Relaxed structures from a DFT study of CHCCHCHC adsorbed on Cu(111)

They can include metastable forms and reference structures, such as a clean host or a free molecule. Learned potentials proposed many of the starting structures, and made any amorphous part.

A slab (C5Cu64H3), relaxed in rev-vdW-DF2 with the first 32 atoms held:
72
Lattice="10.2041 0 0 -5.102 8.837 0 0 0 22.5" pbc="T T F"
Cu 1.276 0.736 6
Cu 3.826 0.736 6
Cu 6.378 0.736 6
Cu 8.929 0.736 6
Cu 0 2.946 6
Cu 2.551 2.946 6
Cu 5.102 2.946 6
Cu 7.653 2.946 6
Cu -1.276 5.155 6
Cu 1.275 5.155 6
Cu 3.826 5.155 6
Cu 6.378 5.155 6
Cu -2.551 7.364 6
Cu 0 7.364 6
Cu 2.551 7.364 6
Cu 5.102 7.364 6
Cu 0 0 8.083
Cu 2.551 0 8.083
Cu 5.102 0 8.083
Cu 7.653 0 8.083
Cu -1.276 2.209 8.083
Cu 1.275 2.209 8.083
Cu 3.826 2.209 8.083
Cu 6.378 2.209 8.083
Cu -2.551 4.418 8.083
Cu 0 4.418 8.083
Cu 2.551 4.418 8.083
Cu 5.102 4.418 8.083
Cu -3.827 6.628 8.083
Cu -1.276 6.628 8.083
Cu 1.276 6.628 8.083
Cu 3.826 6.628 8.083
Cu 2.509 1.488 10.134
Cu 1.235 3.691 10.132
Cu 3.784 3.692 10.135
Cu -1.294 8.111 10.148
Cu 1.274 8.133 10.132
Cu -0.066 1.475 10.175
Cu 5.09 1.481 10.173
Cu 7.622 1.489 10.163
Cu -1.309 3.724 10.176
Cu 6.353 3.704 10.155
Cu -2.57 5.913 10.167
Cu -0.034 5.915 10.151
Cu 2.52 5.928 10.168
Cu 5.083 5.906 10.151
Cu -3.825 8.104 10.178
Cu 3.802 8.116 10.156
Cu 1.203 0.756 12.207
Cu 3.74 0.795 12.177
Cu -0.056 2.947 12.206
Cu 2.484 2.958 12.219
Cu 5.026 3 12.206
Cu 7.607 3.001 12.197
Cu 1.242 5.127 12.171
Cu 3.8 5.138 12.206
Cu 6.323 5.162 12.229
Cu 0.06 7.446 12.164
Cu 5.094 7.364 12.198
Cu 8.823 0.729 12.312
Cu 6.28 0.884 12.302
Cu -1.316 5.158 12.338
Cu 2.596 7.288 12.293
Cu -2.598 7.397 12.346
C -1.225 6.695 13.495
C 2.411 8.799 13.708
C 1.2 8.122 13.77
H 8.024 0.26 14.637
C -0.712 6.981 14.776
C 0.474 7.683 14.925
H -1.262 6.641 15.663
H 0.878 7.896 15.922

A slab (C5Cu64H3), relaxed in rev-vdW-DF2 with the first 32 atoms held:
72
Lattice="10.2041 0 0 -5.102 8.837 0 0 0 22.5" pbc="T T F"
Cu 1.276 0.736 6
Cu 3.826 0.736 6
Cu 6.378 0.736 6
Cu 8.929 0.736 6
Cu 0 2.946 6
Cu 2.551 2.946 6
Cu 5.102 2.946 6
Cu 7.653 2.946 6
Cu -1.276 5.155 6
Cu 1.275 5.155 6
Cu 3.826 5.155 6
Cu 6.378 5.155 6
Cu -2.551 7.364 6
Cu 0 7.364 6
Cu 2.551 7.364 6
Cu 5.102 7.364 6
Cu 0 0 8.083
Cu 2.551 0 8.083
Cu 5.102 0 8.083
Cu 7.653 0 8.083
Cu -1.276 2.209 8.083
Cu 1.275 2.209 8.083
Cu 3.826 2.209 8.083
Cu 6.378 2.209 8.083
Cu -2.551 4.418 8.083
Cu 0 4.418 8.083
Cu 2.551 4.418 8.083
Cu 5.102 4.418 8.083
Cu -3.827 6.628 8.083
Cu -1.276 6.628 8.083
Cu 1.276 6.628 8.083
Cu 3.826 6.628 8.083
Cu 5.088 1.469 10.141
Cu 6.374 3.696 10.141
Cu -2.576 5.913 10.14
Cu -0.004 5.894 10.133
Cu -1.307 8.112 10.14
Cu -0.051 1.485 10.17
Cu 2.515 1.509 10.164
Cu 7.605 1.501 10.166
Cu -1.303 3.701 10.162
Cu 1.274 3.685 10.158
Cu 3.823 3.684 10.151
Cu 2.547 5.891 10.158
Cu 5.053 5.904 10.164
Cu -3.859 8.119 10.15
Cu 1.245 8.114 10.162
Cu 3.791 8.139 10.17
Cu 3.745 0.718 12.176
Cu 1.202 0.76 12.209
Cu 5.161 2.912 12.169
Cu -0.001 2.988 12.202
Cu -1.302 5.223 12.196
Cu 1.225 5.184 12.217
Cu 6.353 5.235 12.176
Cu 2.514 7.344 12.203
Cu -2.613 7.4 12.219
Cu -0.072 7.353 12.196
Cu 5.045 7.417 12.209
Cu 6.289 0.619 12.307
Cu 8.819 0.8 12.313
Cu 2.507 2.946 12.345
Cu 7.71 3.081 12.308
Cu 3.803 5.194 12.345
C 3.87 3.658 13.502
C 7.512 1.554 13.709
C 6.31 2.248 13.774
H 8.02 1.262 14.643
C 4.387 3.361 14.778
C 5.579 2.672 14.93
H 3.826 3.689 15.663
H 5.975 2.445 15.927

A slab (C5Cu64H3), relaxed in rev-vdW-DF2 with the first 32 atoms held:
72
Lattice="10.2041 0 0 -5.102 8.837 0 0 0 22.5" pbc="T T F"
Cu 1.276 0.736 6
Cu 3.826 0.736 6
Cu 6.378 0.736 6
Cu 8.929 0.736 6
Cu 0 2.946 6
Cu 2.551 2.946 6
Cu 5.102 2.946 6
Cu 7.653 2.946 6
Cu -1.276 5.155 6
Cu 1.275 5.155 6
Cu 3.826 5.155 6
Cu 6.378 5.155 6
Cu -2.551 7.364 6
Cu 0 7.364 6
Cu 2.551 7.364 6
Cu 5.102 7.364 6
Cu 0 0 8.083
Cu 2.551 0 8.083
Cu 5.102 0 8.083
Cu 7.653 0 8.083
Cu -1.276 2.209 8.083
Cu 1.275 2.209 8.083
Cu 3.826 2.209 8.083
Cu 6.378 2.209 8.083
Cu -2.551 4.418 8.083
Cu 0 4.418 8.083
Cu 2.551 4.418 8.083
Cu 5.102 4.418 8.083
Cu -3.827 6.628 8.083
Cu -1.276 6.628 8.083
Cu 1.276 6.628 8.083
Cu 3.826 6.628 8.083
Cu 6.351 3.7 10.135
Cu -2.558 5.919 10.129
Cu 5.049 5.907 10.137
Cu -3.868 8.117 10.134
Cu -1.283 8.118 10.128
Cu 1.265 8.104 10.136
Cu 3.785 8.108 10.141
Cu -0.037 1.51 10.183
Cu 2.528 1.487 10.153
Cu 5.076 1.497 10.162
Cu 7.626 1.506 10.167
Cu -1.29 3.703 10.152
Cu 1.245 3.692 10.164
Cu 3.8 3.704 10.16
Cu -0.017 5.902 10.161
Cu 2.533 5.858 10.258
Cu 6.364 5.271 12.126
Cu 1.233 0.748 12.212
Cu 3.791 0.738 12.206
Cu 6.353 0.726 12.196
Cu 8.867 0.732 12.205
Cu 2.508 2.936 12.204
Cu 5.035 2.889 12.25
Cu 7.604 2.988 12.242
Cu -1.343 5.286 12.23
Cu 2.513 7.344 12.238
Cu -0.023 7.414 12.19
Cu 5.048 7.417 12.197
Cu -2.592 7.458 12.164
Cu -0.004 2.91 12.335
Cu 1.187 5.129 12.326
Cu 3.84 5.131 12.478
C 5.354 4.332 13.479
C -1.785 4.041 13.808
C -0.416 4.242 13.787
C 6.065 4.189 14.685
H 0.132 4.602 14.669
C 7.447 4.008 14.848
H 5.473 4.218 15.612
H 7.812 3.806 15.863

A slab (C5Cu64H3), relaxed in rev-vdW-DF2 with the first 32 atoms held:
72
Lattice="10.2041 0 0 -5.102 8.837 0 0 0 22.5" pbc="T T F"
Cu 1.276 0.736 6
Cu 3.826 0.736 6
Cu 6.378 0.736 6
Cu 8.929 0.736 6
Cu 0 2.946 6
Cu 2.551 2.946 6
Cu 5.102 2.946 6
Cu 7.653 2.946 6
Cu -1.276 5.155 6
Cu 1.275 5.155 6
Cu 3.826 5.155 6
Cu 6.378 5.155 6
Cu -2.551 7.364 6
Cu 0 7.364 6
Cu 2.551 7.364 6
Cu 5.102 7.364 6
Cu 0 0 8.083
Cu 2.551 0 8.083
Cu 5.102 0 8.083
Cu 7.653 0 8.083
Cu -1.276 2.209 8.083
Cu 1.275 2.209 8.083
Cu 3.826 2.209 8.083
Cu 6.378 2.209 8.083
Cu -2.551 4.418 8.083
Cu 0 4.418 8.083
Cu 2.551 4.418 8.083
Cu 5.102 4.418 8.083
Cu -3.827 6.628 8.083
Cu -1.276 6.628 8.083
Cu 1.276 6.628 8.083
Cu 3.826 6.628 8.083
Cu 2.526 1.487 10.145
Cu 5.068 1.482 10.137
Cu 1.246 3.698 10.146
Cu 3.8 3.708 10.137
Cu -0.012 5.908 10.133
Cu 5.071 5.906 10.148
Cu -1.297 8.103 10.134
Cu 1.262 8.109 10.14
Cu -0.043 1.484 10.166
Cu 7.631 1.5 10.174
Cu -1.318 3.693 10.157
Cu 6.362 3.695 10.166
Cu -2.593 5.907 10.157
Cu 2.564 5.89 10.182
Cu -3.858 8.112 10.151
Cu 3.794 8.144 10.188
Cu 3.772 0.73 12.193
Cu 6.31 0.706 12.172
Cu 1.251 0.75 12.197
Cu 2.489 2.949 12.191
Cu 5.035 2.887 12.176
Cu -0.019 2.994 12.194
Cu -1.276 5.224 12.171
Cu 1.255 5.175 12.213
Cu -2.576 7.404 12.201
Cu -0.03 7.38 12.212
Cu 2.513 7.364 12.217
Cu 5.064 7.42 12.205
Cu 7.596 3.026 12.301
Cu 6.379 5.243 12.265
Cu 8.863 0.75 12.375
Cu 3.811 5.173 12.386
C 5.203 4.318 13.486
C 8.638 2.053 13.911
H -0.612 2.386 14.363
C 7.498 2.552 14.358
C 5.471 3.895 14.775
C 6.482 2.967 15.16
H 4.822 4.263 15.583
H 6.434 2.542 16.17

A slab (C5Cu64H3), relaxed in rev-vdW-DF2 with the first 32 atoms held:
72
Lattice="10.2041 0 0 -5.102 8.837 0 0 0 22.5" pbc="T T F"
Cu 1.276 0.736 6
Cu 3.826 0.736 6
Cu 6.378 0.736 6
Cu 8.929 0.736 6
Cu 0 2.946 6
Cu 2.551 2.946 6
Cu 5.102 2.946 6
Cu 7.653 2.946 6
Cu -1.276 5.155 6
Cu 1.275 5.155 6
Cu 3.826 5.155 6
Cu 6.378 5.155 6
Cu -2.551 7.364 6
Cu 0 7.364 6
Cu 2.551 7.364 6
Cu 5.102 7.364 6
Cu 0 0 8.083
Cu 2.551 0 8.083
Cu 5.102 0 8.083
Cu 7.653 0 8.083
Cu -1.276 2.209 8.083
Cu 1.275 2.209 8.083
Cu 3.826 2.209 8.083
Cu 6.378 2.209 8.083
Cu -2.551 4.418 8.083
Cu 0 4.418 8.083
Cu 2.551 4.418 8.083
Cu 5.102 4.418 8.083
Cu -3.827 6.628 8.083
Cu -1.276 6.628 8.083
Cu 1.276 6.628 8.083
Cu 3.826 6.628 8.083
Cu -0.021 1.483 10.145
Cu 2.514 1.487 10.139
Cu 5.062 1.489 10.138
Cu 7.621 1.492 10.141
Cu -1.299 3.69 10.147
Cu 6.348 3.708 10.128
Cu -2.58 5.918 10.131
Cu 5.063 5.906 10.145
Cu -1.313 8.113 10.129
Cu 3.793 8.115 10.142
Cu 1.253 3.695 10.175
Cu 3.792 3.724 10.179
Cu -0.009 5.891 10.171
Cu 2.512 5.902 10.199
Cu -3.874 8.143 10.191
Cu 1.263 8.103 10.171
Cu 3.807 0.719 12.185
Cu 6.322 0.767 12.212
Cu 8.845 0.765 12.173
Cu -0.13 2.96 12.229
Cu 2.629 2.95 12.194
Cu 5.113 2.963 12.186
Cu 7.589 2.972 12.2
Cu -1.352 5.185 12.205
Cu 6.362 5.178 12.195
Cu -2.602 7.383 12.216
Cu -0.067 7.387 12.193
Cu 5.063 7.396 12.203
Cu 1.173 5.151 12.289
Cu 3.849 5.187 12.287
Cu 2.516 7.44 12.276
Cu 1.223 0.723 12.364
C 1.208 2.302 13.464
C 3.31 6.512 13.891
C 2.51 5.502 14.175
C 1.934 3.081 14.326
C 1.611 4.542 14.479
H 3.99 6.923 14.644
H 2.684 2.66 15.011
H 0.674 4.815 14.982
